Relaxed surfaces of ZrNbRh6 (Fm-3m)

Miller indices refer to the conventional cell with roughly a = 7.8 Å. A slab's termination, or an adsorbate's site, needn't be the most stable one. Unless it was free, the lattice is the bulk crystal's, which may come from another functional.

A (111) slab (3 Nb, 18 Rh and 3 Zr atoms), relaxed in r2SCAN with the first 8 atoms held:
24
Lattice="5.5097 0 0 -2.7548 4.7715 0 0 0 26.2465" pbc="T T F"
Rh 1.377 0.795 11.999
Rh 4.132 0.795 11.999
Zr 0 3.181 11.999
Rh 2.755 3.181 11.999
Nb 0 0 14.248
Rh 2.755 0 14.248
Rh -1.377 2.386 14.248
Rh 1.377 2.386 14.248
Zr 0 0 7.547
Rh 2.755 0.019 7.57
Rh 1.394 2.376 7.57
Rh 4.116 2.376 7.57
Rh 0 1.576 9.749
Nb 2.755 1.59 9.699
Rh -1.39 3.983 9.749
Rh 1.39 3.983 9.749
Rh 0 1.6 16.503
Rh -1.369 3.971 16.503
Rh 1.369 3.971 16.503
Zr 2.755 1.59 16.554
Nb 0 3.181 18.568
Rh 1.373 0.793 18.723
Rh 4.137 0.793 18.723
Rh 2.755 3.186 18.723

A (110) slab (4 Nb, 24 Rh and 4 Zr atoms), relaxed in r2SCAN:
32
Lattice="5.5097 0 0 0 7.7918 0 0 0 26.0193" pbc="T T F"
Rh 1.393 1.871 7.664
Rh 4.117 1.871 7.664
Zr 2.755 3.867 8.889
Rh 0 7.772 8.936
Nb 2.755 0.115 9.027
Rh 0 3.898 8.969
Rh 1.384 5.848 10.194
Rh 4.126 5.848 10.194
Rh 1.381 1.965 10.285
Rh 4.129 1.965 10.285
Rh 2.755 3.914 11.608
Nb 0 3.964 11.621
Zr 0 7.754 11.63
Rh 2.755 7.783 11.631
Rh 1.363 1.95 13.003
Rh 4.147 1.95 13.003
Rh 1.392 5.846 13.016
Rh 4.118 5.846 13.016
Rh 0 0.018 14.411
Nb 2.755 0.068 14.398
Rh 0 3.887 14.388
Zr 2.755 3.859 14.389
Rh 1.374 5.861 15.735
Rh 4.136 5.861 15.735
Rh 1.371 1.952 15.825
Rh 4.138 1.952 15.825
Nb 0 4.011 16.992
Rh 2.755 0.002 17.051
Rh 2.755 3.876 17.084
Zr 0 7.763 17.13
Rh 1.362 5.767 18.355
Rh 4.147 5.767 18.355

A (331) slab (6 Nb, 36 Rh and 6 Zr atoms), relaxed in r2SCAN with the first 16 atoms held:
48
Lattice="5.5097 0 0 2.7548 12.008 0 0 0 24.8316" pbc="T T F"
Nb 2.755 0.632 11.075
Rh 5.51 0.632 11.075
Rh 4.132 6.636 11.075
Rh 6.887 6.636 11.075
Rh 1.377 2.844 11.969
Rh 4.132 2.844 11.969
Rh 2.755 8.848 11.969
Zr 5.51 8.848 11.969
Rh 2.755 5.056 12.863
Nb 5.51 5.056 12.863
Rh 4.132 11.06 12.863
Rh 6.887 11.06 12.863
Rh 2.755 1.264 13.756
Zr 5.51 1.264 13.756
Rh 4.132 7.268 13.756
Rh 6.887 7.268 13.756
Rh 2.755 3.827 7.577
Rh 4.115 9.736 7.668
Rh 6.904 9.736 7.668
Nb 5.51 3.842 7.768
Rh 4.136 6.013 8.414
Rh 6.883 6.013 8.414
Zr 2.755 11.962 8.42
Rh 5.51 12.005 8.488
Rh 1.37 2.188 9.21
Rh 4.14 2.188 9.21
Nb 2.755 8.245 9.327
Rh 5.51 8.17 9.283
Zr 2.755 4.428 10.127
Rh 5.51 4.401 10.173
Rh 4.123 10.44 10.204
Rh 6.896 10.44 10.204
Rh 1.379 3.489 14.619
Rh 4.131 3.489 14.619
Nb 2.755 9.459 14.704
Rh 5.51 9.517 14.666
Rh 5.51 5.708 15.51
Zr 2.755 5.67 15.588
Rh 4.136 11.731 15.602
Rh 6.883 11.731 15.602
Nb 2.755 1.981 16.273
Rh 5.51 1.87 16.393
Rh 4.13 7.941 16.388
Rh 6.89 7.941 16.388
Rh 1.387 3.995 17.205
Rh 4.122 3.995 17.205
Rh 2.755 10.088 17.209
Zr 5.51 10.138 17.188

A (100) slab (3 Nb, 18 Rh and 3 Zr atoms), relaxed in r2SCAN with the first 8 atoms held:
24
Lattice="5.5097 0 0 0 5.5097 0 0 0 24.7398" pbc="T T F"
Rh 1.377 1.377 11.396
Rh 4.132 1.377 11.396
Rh 1.377 4.132 11.396
Rh 4.132 4.132 11.396
Nb 0 0 13.344
Rh 2.755 0 13.344
Rh 0 2.755 13.344
Zr 2.755 2.755 13.344
Rh 1.399 1.399 7.598
Rh 4.111 1.399 7.598
Rh 1.399 4.111 7.598
Rh 4.111 4.111 7.598
Zr 0 0 9.413
Nb 2.755 2.755 9.376
Rh 2.755 0 9.478
Rh 0 2.755 9.478
Rh 1.367 1.367 15.324
Rh 4.142 1.367 15.324
Rh 1.367 4.142 15.324
Rh 4.142 4.142 15.324
Nb 2.755 2.755 17.038
Zr 0 0 17.225
Rh 2.755 0 17.238
Rh 0 2.755 17.238
